Relaxed structures: amorphous Ca40Si38Al22 oxide

A learned potential made each cell by melting and quenching, and DFT then relaxed it at 0 K.

A cell of the glass, with its volume free (Al8Ca16O58Si15), relaxed in r2SCAN+rVV10:
97
Lattice="10.9273 0 0 0 10.9273 0 0 0 10.9273" pbc="T T T"
O 3.323 1.092 0.012
Al 8.851 5.942 0.06
O 9.399 10.752 0.067
O 6.787 2.274 0.198
O 1.597 4.411 0.505
O 8.378 4.392 0.672
Si 5.035 6.232 0.819
Ca 10.491 8.818 0.764
Al 10.138 1.148 0.902
Si 0.691 5.642 0.92
O 1.411 7.095 1.136
Si 7.756 3.003 1.232
O 8.746 7.185 1.276
O 6.959 9.077 1.432
Ca 2 2.48 1.571
O 8.971 2.097 1.792
O 6.242 5.849 1.779
O 3.914 6.908 1.843
O 4.377 2.74 1.984
Ca 4.598 0.35 2.11
O 1.448 9.422 2.1
O 10.571 5.334 2.165
Al 2.603 8.049 2.195
O 0.199 0.794 2.322
Si 8.044 8.266 2.336
O 6.941 3.4 2.617
Ca 8.194 5.331 2.881
O 9.29 9.131 2.881
O 3.955 9.288 3.007
Si 1.344 10.772 2.984
O 2.622 0.783 3.078
Si 5.418 3.05 3.171
O 1.416 4.129 3.591
O 7.54 7.392 3.649
Si 0.009 4.862 3.721
Ca 5.305 6.436 3.748
O 5.624 1.551 3.869
O 2.507 7.675 4.047
Ca 10.028 1.8 4.054
O 4.91 4.21 4.162
O 9.647 4.037 4.256
O 10.852 6.334 4.51
Si 3.712 8.796 4.514
O 0.697 10.363 4.475
Ca 9.229 8.257 5.042
Ca 2.888 3.54 5.15
Al 1.364 6.992 5.18
O 4.946 8.13 5.248
O 1.047 2.176 5.498
O 8.746 1.019 5.618
Al 5.78 1.404 5.596
O 2.971 9.724 5.666
Si 1.347 9.858 5.872
O 2.202 5.795 6.058
O 4.121 1.517 6.222
O 0.742 8.355 6.176
O 6.544 2.811 6.26
O 6.426 10.87 6.371
Si 8.029 0.132 6.756
O 8.668 9.569 6.904
Si 1.02 1.674 6.987
Ca 8.758 2.98 6.953
O 4.161 4.645 7.073
O 1.023 10.903 7.074
O 8.529 7.079 7.22
Ca 5.045 9.041 7.338
Al 5.652 3.794 7.383
Si 3.098 5.825 7.441
Si 3.86 1.553 7.814
O 6.988 4.809 7.824
O 3.759 7.245 7.836
O 2.325 2.135 7.93
O 10.71 2.153 7.865
O 9.613 4.864 8.099
Si 8.241 5.74 8.146
O 8.261 0.901 8.176
Ca 0.048 6.8 8.287
Al 8.513 8.51 8.394
O 3.971 0.066 8.518
O 4.946 2.547 8.511
O 1.969 5.551 8.608
Ca 10.481 0.137 9.051
O 10.082 8.658 9.176
O 7.07 9.128 9.227
Ca 0.573 3.698 9.445
O 8.056 6.505 9.569
Ca 7.359 0.414 10.112
Ca 3.068 7.087 10.051
Si 3.693 10.649 10.171
O 2.773 9.349 10.261
O 10.585 5.909 10.569
O 0.27 1.89 10.702
Ca 4.693 3.056 10.725
O 5.285 7.446 10.664
O 4.346 5.168 10.775
Al 6.225 8.841 10.781
O 5.225 10.327 10.767

A cell of the glass, with its volume free (Al10Ca16O61Si15), relaxed in r2SCAN+rVV10:
102
Lattice="11.2372 0 0 0 11.2372 0 0 0 11.2372" pbc="T T T"
Si 7.388 4.14 0.15
O 10.037 6.83 0.203
Ca 5.114 2.198 0.26
O 3.838 8.707 0.315
Ca 8.538 9.564 0.64
O 7.443 2.578 0.666
Si 4.833 9.904 0.823
O 1.118 4.405 0.905
Al 8.699 1.462 1.084
O 6.324 9.491 1.225
O 7.446 5.161 1.394
O 3.192 1.946 1.578
Ca 1.742 9.222 1.711
O 3.233 5.8 1.833
Al 10.383 7.057 1.853
Ca 0.919 2.334 2.125
Si 1.721 5.324 2.112
O 10.188 8.798 2.075
O 8.287 0.088 2.193
O 4.07 10.587 2.157
O 9.783 1.96 2.436
O 0.744 6.626 2.381
Si 3.993 0.969 2.545
O 1.091 11.219 2.529
O 5.545 1.441 2.567
Si 7.886 5.424 2.945
O 9.361 6.143 2.929
O 6.833 6.61 3.408
Si 9.086 0.858 3.465
O 1.421 4.414 3.455
Ca 6.388 10.614 3.471
O 2.763 8.503 3.649
Ca 4.325 6.741 3.691
Al 9.828 9.147 3.747
O 7.879 4.174 3.889
Si 0.619 0.195 4.025
O 8.117 8.994 3.967
O 10.2 10.928 4.028
O 3.4 0.993 4.081
O 5.599 8.624 4.349
Ca 6.3 2.764 4.431
Ca 10.977 5.685 4.44
Si 7 7.889 4.436
O 0.6 1.708 4.493
O 8.058 1.147 4.618
O 4.413 4.143 4.607
O 10.823 8.135 4.692
Ca 2.378 3.031 4.974
Si 2.555 9.241 5.015
O 1.32 10.382 5.07
O 5.578 0.761 5.525
Si 4.011 0.511 5.552
O 3.736 10.134 5.739
O 7.473 7.261 5.864
O 4.415 6.416 5.968
Si 4.344 4.818 6.1
Al 0.36 8.116 6.237
O 2.118 8.273 6.254
O 3.054 1.31 6.564
O 11.222 6.409 6.573
O 2.866 4.372 6.749
O 5.436 4.045 7.052
Ca 6.953 0.34 7.286
O 6.634 9.383 7.307
Si 7.269 7.921 7.359
O 11.152 9.356 7.377
Ca 4.363 8.102 7.478
Ca 1.666 10.869 7.471
Al 9.958 6.425 7.785
O 9.123 4.939 7.851
O 8.883 7.91 7.854
Ca 3.815 2.794 8.195
Ca 1.768 5.647 8.308
O 6.39 6.976 8.304
Al 9.789 9.368 8.422
Ca 6.899 4.857 8.463
O 8.95 10.906 8.462
O 5.317 1.092 8.644
O 9.332 2.217 8.793
O 3.378 9.793 8.811
O 11.082 6.861 9.042
Al 9.754 3.884 9.124
O 0.113 0.433 9.205
O 2.652 1.063 9.334
O 3.163 7.178 9.269
Al 4.156 0.037 9.371
Si 9.731 0.788 9.373
O 0.219 4.086 9.352
O 2.92 4.11 9.927
Al 2.702 8.699 10.132
O 10.069 9.036 10.117
Si 1.389 0.637 10.301
O 8.557 4.373 10.323
Si 10.953 7.674 10.424
Al 1.367 3.641 10.586
O 5.932 4.299 10.65
O 9.289 0.585 10.938
Ca 4.054 5.85 10.913
O 1.207 8.002 10.948
O 1.783 10.468 10.936
O 4.833 11.137 10.984
O 0.945 1.966 11.106

A cell of the glass, with its volume free (Al8Ca16O60Si16), relaxed in r2SCAN+rVV10:
100
Lattice="11.0561 0 0 0 11.0561 0 0 0 11.0561" pbc="T T T"
O 7.121 2.212 0.104
O 4.809 1.014 0.156
Ca 9.104 3.806 0.187
O 8.376 6.735 0.334
Si 1.981 8.709 0.347
O 3.478 8.131 0.535
Ca 5.537 9.185 0.509
Al 3.221 0.312 0.692
Si 6.985 6.017 0.679
O 10.509 1.854 0.764
Ca 3.028 3.679 0.829
Al 4.014 6.495 0.769
Ca 8.754 0.325 0.9
O 5.704 6.985 0.885
O 0.914 7.644 0.95
Si 5.846 1.831 1.129
O 1.905 10.118 1.078
O 2.204 1.615 1.209
Si 0.711 1.787 1.825
O 5.089 3.026 1.899
O 6.653 0.81 2.137
O 7.081 5.147 2.064
O 2.98 5.867 2.055
O 9.639 4.648 2.219
O 4.18 10.594 2.152
O 0.996 3.379 2.264
Al 1.526 6.905 2.424
O 9.149 9.888 2.511
O 6.583 9.203 2.686
O 0.452 0.775 3.013
Si 11 4.322 3.027
Al 8.442 5.664 3.032
Al 5.682 10.701 3.066
O 0.62 5.724 3.344
Si 8.103 8.918 3.257
O 8.479 7.345 3.351
Ca 2.234 10.204 3.481
O 1.948 7.949 3.728
Ca 5.95 4.009 3.86
Ca 9.928 0.094 4.378
O 10.588 3.507 4.369
O 8.268 4.696 4.53
Ca 2.73 5.774 4.538
O 5.633 0.084 4.74
O 8.11 9.526 4.814
O 8.48 1.927 4.899
Si 9.118 3.375 5.062
O 4.855 5.657 5.112
O 3.694 9.44 5.27
O 0.808 10.625 5.494
Si 4.603 10.585 5.917
O 5.809 3.3 5.99
O 10.119 8.316 6.014
Ca 1.442 8.36 5.956
O 1.04 5.894 6.145
Si 8.597 8.822 6.228
Ca 9.8 6.155 6.342
Ca 6.725 1.391 6.391
Ca 5.146 7.565 6.364
O 9.45 3.74 6.613
Al 4.956 4.665 6.601
O 7.652 7.576 6.646
O 4.179 0.827 6.718
Si 1.029 0.03 7.01
O 5.647 9.765 7.014
O 3.181 4.446 7.056
O 3.012 7.082 7.179
Si 2.149 5.724 7.337
O 8.519 10.119 7.279
O 1.231 1.531 7.46
O 2.256 10.066 7.541
O 5.566 5.696 7.942
O 10.928 10.535 8.048
Ca 3.239 2.262 8.149
Si 9.144 3.848 8.196
O 9.081 5.424 8.505
O 7.952 2.861 8.612
Si 9.494 9.97 8.639
Si 5.813 10.116 8.624
O 6.291 0.607 8.695
O 1.235 5.482 8.688
Ca 7.558 7.074 8.893
O 10.478 3.339 9.039
O 9.527 8.405 8.998
O 5.155 3.147 9.145
Si 2.725 10.007 9.079
O 4.315 9.717 9.247
Al 6.558 2.164 9.46
Al 5.253 4.853 9.475
O 6.682 9.119 9.532
Ca 0.323 1.229 9.66
Si 0.725 4.261 9.655
O 1.783 8.853 9.788
O 2.537 0.326 9.911
O 1.851 3.163 9.904
O 9.274 10.997 9.86
O 6.738 5.084 10.423
Ca 10.406 7.013 10.443
O 3.961 5.33 10.553
O 0.037 4.934 10.93

A cell of the glass, with its volume free (Al10Ca16O61Si15), relaxed in r2SCAN+rVV10:
102
Lattice="11.1261 0 0 0 11.1261 0 0 0 11.1261" pbc="T T T"
O 9.67 9.88 0.142
Si 7.547 2.88 0.256
Ca 5.905 5.457 0.318
O 8.342 7.588 0.419
Si 1.467 7.692 0.503
O 1.421 9.308 0.525
Al 3.089 3.85 0.711
Si 9.612 6.618 0.739
Al 8.095 9.323 0.651
O 7.945 1.457 0.847
O 10.706 3.028 0.794
O 11.045 7.445 0.927
Ca 2.642 0.204 1.221
Al 4.148 8.223 1.203
O 7.575 4.088 1.428
Al 10.896 9.515 1.358
O 1.659 4.472 1.495
O 2.685 7.223 1.463
O 5.562 7.281 1.512
O 0.214 0.112 1.635
Si 0.496 3.46 2.049
O 4.167 3.826 2.089
O 4.006 9.657 2.09
O 9.361 5.98 2.16
O 7.926 9.786 2.322
O 1.274 2.127 2.679
O 4 0.97 2.919
O 10.415 8.885 2.946
Ca 7.874 0.823 3
Si 0.326 0.814 3.113
Si 7.179 4.095 3.059
Al 4.638 2.555 3.233
Ca 3.141 5.658 3.173
Al 6.084 7.145 3.153
O 6.418 2.675 3.276
O 11.061 4.158 3.429
O 6.224 5.374 3.358
Al 4.466 10.508 3.497
Al 8.755 8.853 3.587
O 10.024 1.291 3.661
Al 9.784 5.329 3.664
O 4.521 7.465 3.979
O 7.492 7.686 4.013
O 8.454 4.198 4.072
O 1.224 11.027 4.077
O 6.085 10.768 4.151
O 4.116 2.703 4.88
O 10.138 6.429 4.968
Ca 0.489 9.055 4.976
O 3.749 9.823 4.961
O 9.325 9.7 5.117
O 3.362 5.151 5.238
Si 3.882 8.208 5.341
Ca 10.074 2.736 5.391
O 7.857 0.871 5.491
Ca 2.605 0.931 5.59
O 2.349 7.794 5.748
Si 6.426 11.105 5.672
Ca 6.626 6.277 5.798
Si 4.132 3.922 5.973
Si 8.669 10.675 6.198
O 5.24 0.651 6.498
O 5.621 4.337 6.502
O 4.999 7.864 6.466
O 0.58 1.619 6.593
Si 9.996 6.053 6.578
O 7.217 9.998 6.62
Ca 1.71 5.317 6.74
O 10.512 4.504 6.764
O 3.121 3.444 7.143
O 8.464 6.231 7.103
O 0.666 10.125 7.168
O 9.534 0.212 7.361
O 11.05 7.002 7.377
Si 0.056 0.435 7.595
O 3.025 0.423 7.844
Si 4.599 0.456 7.986
Ca 1.566 8.31 7.993
O 3.084 6.368 8.303
Ca 6.453 3.847 8.526
Ca 4.965 7.495 8.601
Ca 2.107 2.322 8.7
O 5.159 10.207 8.7
O 5.102 1.765 8.831
O 0.177 1.061 9.107
Ca 8.379 7.03 9.207
O 1.461 4.482 9.274
O 6.417 5.981 9.34
Si 2.479 5.671 9.625
Ca 10.446 3.937 9.751
O 8.304 3.199 9.987
O 1.661 7.016 10.18
Si 5.319 9.992 10.33
O 9.741 5.801 10.498
Al 4.777 1.836 10.553
O 4.349 8.695 10.611
O 6.846 9.643 10.612
O 3.607 5.147 10.705
Ca 10.001 0.967 11.009
O 3.135 2.323 10.96
O 5.938 3.062 10.958
O 4.758 0.185 11.081

A cell of the glass, with its volume free (Al8Ca16O58Si15), relaxed in r2SCAN+rVV10:
97
Lattice="11.0966 0 0 0 11.0966 0 0 0 11.0966" pbc="T T T"
O 7.764 3.824 0.042
O 3.584 10.755 0.104
Ca 0.927 3.036 0.321
Ca 9.466 5.198 0.514
Si 4.058 4.489 0.786
O 10.106 7.545 0.961
O 2.748 8.661 1.281
O 10.661 1.6 1.498
Al 6.986 4.169 1.522
Si 3.142 10.238 1.541
O 3.245 5.586 1.609
O 5.253 3.869 1.736
O 7.473 5.896 1.722
O 0.162 4.935 1.814
O 9.652 10.133 1.777
Ca 1.404 6.895 1.864
Ca 4.522 7.357 1.957
Si 9.773 8.629 2.235
O 1.848 11.025 2.179
Ca 8.539 1.069 2.394
O 6.287 1.057 2.585
Al 0.848 1.334 2.659
O 1.583 2.936 2.712
O 4.338 10.175 2.705
O 7.742 3.458 2.961
O 8.419 8.08 2.973
Si 7.511 6.718 3.127
Si 0.643 4.181 3.178
O 10.982 8.282 3.264
Si 5.341 0.167 3.518
O 6.031 7.102 3.569
O 3.049 7.421 3.782
Ca 5.604 3.028 3.912
O 1.561 5.257 4.012
O 10.442 3.779 4.061
O 0.442 0.889 4.249
Al 8.739 4.116 4.249
O 8.419 5.869 4.207
Ca 1.288 9.849 4.267
O 6.27 10.211 4.401
O 4.541 1.183 4.498
O 8.724 0.796 4.669
Si 2.29 6.458 4.818
Ca 4.852 8.491 4.942
Ca 9.792 7.45 5.075
Al 10.283 1.08 5.395
O 1.075 7.286 5.532
Al 7.54 10.835 5.457
O 2.991 9.822 5.557
O 8.197 3.576 5.797
O 8.655 9.464 5.878
O 5.136 4.074 5.964
O 3.279 5.982 6.035
O 10.937 10.732 6.33
Si 4.727 5.451 6.64
Ca 4.364 1.817 6.737
O 10.272 2.251 6.747
O 5.738 6.739 6.689
O 6.76 0.514 6.782
Si 9.843 9.722 6.964
Si 9 3.21 7.139
Si 3.266 9.703 7.121
O 10.482 8.262 7.212
O 4.822 9.211 7.168
Al 0.986 7.55 7.264
O 2.62 2.645 7.792
O 9.437 4.685 7.809
O 2.32 8.506 7.787
Ca 1.04 1.188 7.891
Al 5.853 8.05 7.904
O 0.661 5.985 7.954
O 3.045 10.988 8.051
O 8.074 2.526 8.276
O 4.466 5.233 8.308
O 7.414 8.628 8.277
Al 6.903 1.161 8.372
O 9.371 10.412 8.351
O 5.467 2.049 8.8
Ca 2.208 4.433 8.813
Si 10.503 5.408 8.793
Si 8.077 9.768 9.175
Ca 6.51 3.905 9.336
O 5.09 7.631 9.429
Si 4.293 6.261 9.633
O 7.229 11.04 9.612
O 9.778 6.638 9.66
Ca 3.5 1.412 9.822
O 11.069 4.415 9.916
O 2.764 6.503 9.959
Ca 2.683 8.908 10.024
O 1.121 1.282 10.067
O 0.377 8.813 10.189
O 8.822 9.026 10.424
Si 10.112 8.044 10.466
O 5.052 5.37 10.797
O 3.19 3.489 10.96
Ca 10.857 11.023 11.07

A cell of the glass, with its volume free (Al8Ca16O58Si15), relaxed in r2SCAN+rVV10:
97
Lattice="10.9445 0 0 0 10.9445 0 0 0 10.9445" pbc="T T T"
Ca 4.837 5.399 0.12
Si 7.718 0.761 0.282
O 7.079 2.218 0.265
O 1.011 2.62 0.279
O 3.51 3.631 0.321
O 3.891 8.955 0.371
O 7.243 5.915 0.644
O 9.68 3.741 0.668
Ca 2.162 10.431 0.757
O 9.245 0.618 0.873
Ca 4.93 2.031 1.039
O 8.934 7.836 1.035
O 6.565 10.771 1.051
Si 7.632 7.132 1.648
Ca 7.741 3.905 1.678
Ca 1.947 4.398 1.848
O 6.321 8.145 1.762
O 5.621 3.985 2.03
O 3.447 0.583 2.181
O 3.883 5.906 2.184
Ca 10.15 9.427 2.157
O 1.462 8.607 2.308
Ca 10.222 2.028 2.445
Ca 3.712 8.088 2.418
Al 6.516 9.756 2.452
Si 4.538 4.665 2.993
O 8.12 2.277 3.245
O 7.854 6.718 3.248
O 5.604 1.37 3.378
O 1.05 5.824 3.44
Si 4.291 0.361 3.502
O 0.722 3.321 3.506
O 3.437 3.618 3.475
O 5.048 9.818 3.473
O 7.961 9.841 3.451
O 10.828 0.214 3.557
Al 1.17 7.563 3.68
Si 6.925 1.911 4.2
Si 0.321 4.648 4.349
O 9.667 4.936 4.293
O 5.306 5.292 4.328
O 10.475 7.834 4.321
Al 9.215 6.601 4.375
O 2.738 7.688 4.555
O 3.513 0.621 4.9
Ca 6.241 7.353 4.94
Si 7.985 10.199 5.048
Si 10.868 0.228 5.163
Ca 2.325 2.807 5.238
O 6.469 3.083 5.196
O 7.249 0.714 5.284
Si 5.593 4.344 5.628
O 9.483 10.326 5.655
O 1.063 10.127 5.753
O 0.154 1.637 5.892
O 0.826 4.495 5.89
O 7.022 9.222 5.871
O 8.538 6.916 5.993
Si 3.107 7.778 6.146
Al 2.643 10.668 6.191
O 4.261 3.857 6.381
O 3.681 9.299 6.389
O 6.579 5.31 6.48
O 4.485 6.934 6.485
Ca 10.632 8.445 6.697
Ca 5.541 10.641 6.718
O 1.813 7.41 7.022
Si 7.867 6.053 7.22
Ca 10.388 3.306 7.348
O 3.093 0.777 7.485
O 8.874 5.094 7.962
Al 4.147 3.726 8.144
Al 5.26 6.676 8.064
O 7.011 7.053 8.206
O 10.546 9.985 8.541
O 2.462 3.567 8.636
Ca 1.542 5.786 8.629
O 4.902 2.259 8.674
Si 4.022 0.901 8.827
O 4.857 5.163 8.786
O 5.065 10.634 8.888
O 4.586 7.884 9.135
O 10.812 7.463 9.282
O 10.915 4.362 9.444
O 10.151 1.844 9.487
O 2.032 9.023 9.549
Si 0.375 8.964 9.573
O 8.011 10.843 9.83
Al 9.818 0.113 9.919
Si 3.273 8.06 10.104
O 3.087 1.085 10.164
Al 2.465 2.771 10.214
Ca 9.273 5.967 10.153
Ca 6.147 9.263 10.194
Si 10.59 3.121 10.434
O 2.739 6.587 10.442
O 0.003 9.882 10.907
